Relaxed surfaces of Sc4AgZn3 (R-3m)

Miller indices refer to the conventional cell with roughly a = 4.8 Å, c = 23.4 Å. A slab's termination, or an adsorbate's site, needn't be the most stable one. Unless it was free, the lattice is the bulk crystal's, which may come from another functional.

A (11-20) slab with Ag8Sc8 beyond the crystal's formula (11 Ag, 20 Sc and 9 Zn atoms), relaxed in r2SCAN:
40
Lattice="8.2136 0 0 2.7379 7.7459 0 0 0 24.3843" pbc="T T F"
Sc 5.494 0.982 7.361
Sc 8.219 2.909 7.423
Sc 2.733 4.837 7.423
Sc 5.458 6.763 7.361
Ag 0 0 7.596
Ag 2.747 1.94 7.578
Ag 5.476 3.873 7.594
Ag 8.205 5.806 7.578
Ag 4.107 0 9.741
Zn 6.831 1.931 9.74
Zn 4.12 5.815 9.74
Sc 1.358 1.001 9.841
Zn 1.369 3.873 9.766
Sc 9.594 6.745 9.841
Sc 4.1 2.94 9.863
Sc 6.852 4.806 9.863
Ag 0 0 12.192
Sc 5.471 1.005 12.192
Zn 2.719 1.944 12.192
Sc 8.211 2.945 12.192
Zn 5.476 3.873 12.192
Sc 2.741 4.801 12.192
Zn 8.233 5.802 12.192
Sc 5.481 6.741 12.192
Sc 1.358 1.001 14.543
Sc 4.1 2.94 14.521
Sc 6.852 4.806 14.521
Sc 9.594 6.745 14.543
Ag 4.107 0 14.644
Zn 6.831 1.931 14.644
Zn 1.369 3.873 14.618
Zn 4.12 5.815 14.644
Ag 0 0 16.789
Ag 2.747 1.94 16.807
Ag 5.476 3.873 16.791
Ag 8.205 5.806 16.807
Sc 5.494 0.982 17.023
Sc 8.219 2.909 16.961
Sc 2.733 4.837 16.961
Sc 5.458 6.763 17.023

A (11-20) slab with Ag6Sc8Zn2 beyond the crystal's formula (9 Ag, 20 Sc and 11 Zn atoms), relaxed in r2SCAN:
40
Lattice="8.2136 0 0 2.7379 7.7459 0 0 0 24.3843" pbc="T T F"
Sc 5.485 1.026 7.391
Sc 8.182 2.934 7.44
Sc 2.77 4.812 7.44
Sc 5.466 6.719 7.391
Zn 5.476 3.873 7.521
Ag 0 0 7.585
Ag 2.736 1.931 7.587
Ag 8.216 5.815 7.587
Ag 4.107 0 9.753
Sc 1.356 0.999 9.833
Zn 6.834 1.931 9.776
Zn 1.369 3.873 9.774
Zn 4.117 5.815 9.776
Sc 9.596 6.747 9.833
Sc 4.112 2.946 9.859
Sc 6.839 4.8 9.859
Ag 0 0 12.192
Sc 5.468 1.004 12.192
Zn 2.726 1.948 12.192
Sc 8.209 2.944 12.192
Zn 5.476 3.873 12.192
Sc 2.742 4.802 12.192
Zn 8.226 5.798 12.192
Sc 5.483 6.742 12.192
Sc 4.112 2.946 14.525
Sc 6.839 4.8 14.525
Ag 4.107 0 14.631
Sc 1.356 0.999 14.551
Zn 6.834 1.931 14.608
Zn 1.369 3.873 14.61
Zn 4.117 5.815 14.608
Sc 9.596 6.747 14.551
Ag 0 0 16.799
Ag 2.736 1.931 16.797
Ag 8.216 5.815 16.797
Sc 8.182 2.934 16.944
Zn 5.476 3.873 16.863
Sc 2.77 4.812 16.944
Sc 5.485 1.026 16.994
Sc 5.466 6.719 16.994

A (11-20) slab with Ag8Sc8 beyond the crystal's formula (16 Ag, 40 Sc and 24 Zn atoms), relaxed in r2SCAN:
80
Lattice="9.4859 0 0 -0.0033 13.4139 0 0 0 24.3843" pbc="T T F"
Sc 2.445 1.648 7.393
Sc 7.036 1.689 7.447
Sc 2.381 5.036 7.375
Sc 7.1 4.998 7.447
Sc 2.383 8.416 7.447
Sc 7.102 8.378 7.375
Sc 2.447 11.725 7.447
Sc 7.038 11.766 7.393
Zn 4.727 3.342 7.53
Zn 4.755 10.072 7.53
Ag 0 0 7.583
Zn 4.743 0 7.551
Ag 0.004 3.339 7.571
Ag -0.002 6.707 7.591
Ag 4.741 6.707 7.63
Ag 9.478 10.075 7.571
Ag 2.398 3.371 9.744
Zn 2.362 6.68 9.745
Zn 7.12 6.733 9.745
Ag 7.085 10.043 9.744
Zn 2.375 0.001 9.773
Zn 7.111 -0.001 9.773
Sc 9.461 1.684 9.827
Zn 7.119 3.34 9.805
Sc 4.783 5.007 9.839
Sc 4.7 8.407 9.839
Zn 2.364 10.074 9.805
Sc 0.022 11.73 9.827
Sc 4.767 1.657 9.86
Sc 9.446 5.04 9.858
Sc 0.036 8.374 9.858
Sc 4.715 11.757 9.86
Ag 0 0 12.192
Zn 4.743 0 12.192
Sc 2.405 1.664 12.192
Sc 7.075 1.688 12.192
Zn 9.438 3.341 12.192
Zn 4.755 3.353 12.192
Sc 2.337 5.042 12.192
Sc 7.142 5.019 12.192
Zn -0.002 6.707 12.192
Ag 4.741 6.707 12.192
Sc 2.34 8.395 12.192
Sc 7.146 8.372 12.192
Zn 0.044 10.073 12.192
Zn 4.727 10.061 12.192
Sc 2.408 11.726 12.192
Sc 7.077 11.75 12.192
Sc 4.767 1.657 14.524
Sc 4.783 5.007 14.545
Sc 9.446 5.04 14.526
Sc 0.036 8.374 14.526
Sc 4.7 8.407 14.545
Sc 4.715 11.757 14.524
Zn 2.375 0.001 14.611
Zn 7.111 -0.001 14.611
Sc 9.461 1.684 14.558
Zn 7.119 3.34 14.58
Ag 2.398 3.371 14.64
Zn 2.362 6.68 14.639
Zn 7.12 6.733 14.639
Ag 7.085 10.043 14.64
Zn 2.364 10.074 14.58
Sc 0.022 11.73 14.558
Ag 0 0 16.801
Zn 4.743 0 16.833
Ag 0.004 3.339 16.814
Ag -0.002 6.707 16.794
Ag 4.741 6.707 16.754
Ag 9.478 10.075 16.814
Sc 7.036 1.689 16.937
Zn 4.727 3.342 16.854
Sc 7.1 4.998 16.937
Sc 2.383 8.416 16.937
Zn 4.755 10.072 16.854
Sc 2.447 11.725 16.937
Sc 2.445 1.648 16.991
Sc 2.381 5.036 17.009
Sc 7.102 8.378 17.009
Sc 7.038 11.766 16.991

A (11-20) slab with Ag3Sc4Zn beyond the crystal's formula (7 Ag, 20 Sc and 13 Zn atoms), relaxed in r2SCAN:
40
Lattice="8.2136 0 0 2.7379 7.7459 0 0 0 24.3843" pbc="T T F"
Sc 5.508 0.973 7.394
Sc 5.515 6.672 7.396
Sc 8.168 2.991 7.454
Zn 5.469 3.853 7.539
Sc 2.73 4.836 7.45
Zn 8.211 5.811 7.538
Ag 0.033 0.01 7.596
Ag 2.742 1.922 7.581
Ag 6.865 7.724 9.744
Sc 1.36 0.999 9.822
Zn 6.832 1.931 9.772
Zn 9.583 3.878 9.802
Zn 4.118 5.811 9.775
Sc 9.589 6.739 9.835
Sc 4.114 2.945 9.853
Sc 6.85 4.807 9.868
Ag 0 0 12.192
Sc 5.466 1.002 12.193
Zn 2.719 1.957 12.19
Sc 8.204 2.939 12.191
Zn 5.476 3.873 12.192
Sc 2.748 4.807 12.193
Zn 8.233 5.788 12.194
Sc 5.485 6.744 12.191
Sc 1.362 1.007 14.549
Sc 4.101 2.939 14.517
Sc 6.837 4.801 14.531
Ag 4.087 0.022 14.641
Zn 6.833 1.935 14.61
Zn 1.369 3.868 14.583
Zn 4.119 5.815 14.612
Sc 9.591 6.747 14.563
Zn 2.74 1.935 16.847
Zn 5.483 3.893 16.846
Ag 8.21 5.824 16.804
Ag 10.918 7.736 16.788
Sc 8.222 2.91 16.934
Sc 2.784 4.755 16.93
Sc 5.436 1.074 16.988
Sc 5.443 6.773 16.991

A (11-20) slab (5 Ag, 20 Sc and 15 Zn atoms), relaxed in r2SCAN:
40
Lattice="8.2136 0 0 2.7379 7.7459 0 0 0 24.3843" pbc="T T F"
Sc 5.453 1.025 7.398
Sc 5.498 6.721 7.398
Zn 2.737 1.917 7.524
Sc 8.207 2.975 7.47
Sc 2.745 4.771 7.47
Zn 8.215 5.829 7.524
Ag 0 0 7.611
Zn 5.476 3.873 7.55
Ag 4.107 0 9.731
Sc 1.369 1.008 9.822
Zn 6.831 1.934 9.773
Zn 1.369 3.873 9.838
Zn 4.121 5.812 9.773
Sc 9.582 6.738 9.822
Sc 4.102 2.938 9.858
Sc 6.849 4.808 9.858
Ag 0 0 12.192
Sc 5.462 0.997 12.192
Zn 2.708 1.971 12.192
Sc 8.197 2.932 12.192
Zn 5.476 3.873 12.192
Sc 2.755 4.814 12.192
Zn 8.243 5.775 12.192
Sc 5.489 6.749 12.192
Sc 4.102 2.938 14.527
Zn 1.369 3.873 14.546
Sc 6.849 4.808 14.527
Sc 1.369 1.008 14.563
Zn 6.831 1.934 14.611
Zn 4.121 5.812 14.611
Sc 9.582 6.738 14.563
Ag 4.107 0 14.653
Ag 0 0 16.773
Zn 5.476 3.873 16.834
Zn 2.737 1.917 16.86
Sc 8.207 2.975 16.914
Sc 2.745 4.771 16.914
Zn 8.215 5.829 16.86
Sc 5.453 1.025 16.987
Sc 5.498 6.721 16.987

A (11-20) slab with Sc8Zn8 beyond the crystal's formula (8 Ag, 40 Sc and 32 Zn atoms), relaxed in r2SCAN:
80
Lattice="8.2155 0 0 2.741 15.4882 0 0 0 24.3843" pbc="T T F"
Sc 8.288 2.947 7.406
Sc 5.478 4.861 7.411
Sc 5.479 10.627 7.411
Sc 2.668 12.541 7.406
Sc 2.808 0.993 7.475
Zn 5.495 1.974 7.517
Zn 2.78 3.877 7.544
Zn 8.219 5.82 7.546
Sc 2.728 6.777 7.467
Sc 8.229 8.712 7.467
Zn 2.738 9.668 7.546
Zn 8.177 11.611 7.544
Zn 5.461 13.514 7.517
Sc 8.149 14.495 7.475
Ag 0 0 7.596
Zn 5.478 7.744 7.561
Ag 6.857 3.876 9.733
Ag 4.1 11.612 9.733
Zn 4.108 0 9.841
Sc 6.809 0.958 9.808
Zn 1.368 1.945 9.782
Sc 1.408 4.862 9.849
Zn 4.127 5.801 9.779
Sc 6.871 6.799 9.829
Zn 1.371 7.744 9.818
Sc 4.085 8.689 9.829
Zn 6.83 9.687 9.779
Sc 9.549 10.626 9.849
Zn 9.588 13.543 9.782
Sc 4.148 14.53 9.808
Sc 4.085 2.895 9.852
Sc 6.872 12.594 9.852
Ag 0 0 12.167
Sc 2.76 0.991 12.197
Zn 5.459 1.9 12.194
Sc 8.239 2.926 12.191
Zn 2.739 3.872 12.192
Sc 5.455 4.818 12.193
Zn 8.234 5.845 12.19
Sc 2.718 6.754 12.187
Ag 5.478 7.744 12.217
Sc 8.239 8.735 12.187
Zn 2.722 9.644 12.19
Sc 5.502 10.671 12.193
Zn 8.217 11.616 12.192
Sc 2.718 12.562 12.191
Zn 5.497 13.589 12.194
Sc 8.196 14.498 12.197
Sc 4.07 2.882 14.536
Sc 1.394 4.849 14.532
Zn 1.371 7.744 14.544
Sc 9.563 10.639 14.532
Sc 6.886 12.606 14.536
Zn 4.108 0 14.566
Sc 6.823 0.945 14.555
Zn 1.352 1.943 14.605
Zn 4.11 5.799 14.602
Sc 6.885 6.786 14.576
Sc 4.072 8.702 14.576
Zn 6.847 9.689 14.602
Zn 9.605 13.545 14.605
Sc 4.134 14.544 14.555
Ag 6.837 3.868 14.651
Ag 4.119 11.62 14.651
Zn 0 0 16.823
Zn 5.475 1.924 16.838
Zn 2.699 3.867 16.841
Ag 5.478 7.744 16.788
Zn 8.258 11.621 16.841
Zn 5.482 13.564 16.838
Sc 2.751 0.967 16.917
Zn 8.198 5.77 16.868
Sc 2.671 6.751 16.909
Sc 8.286 8.737 16.909
Zn 2.758 9.718 16.868
Sc 8.206 14.521 16.917
Sc 8.216 2.883 16.973
Sc 5.405 4.797 16.978
Sc 5.551 10.691 16.978
Sc 2.74 12.605 16.973
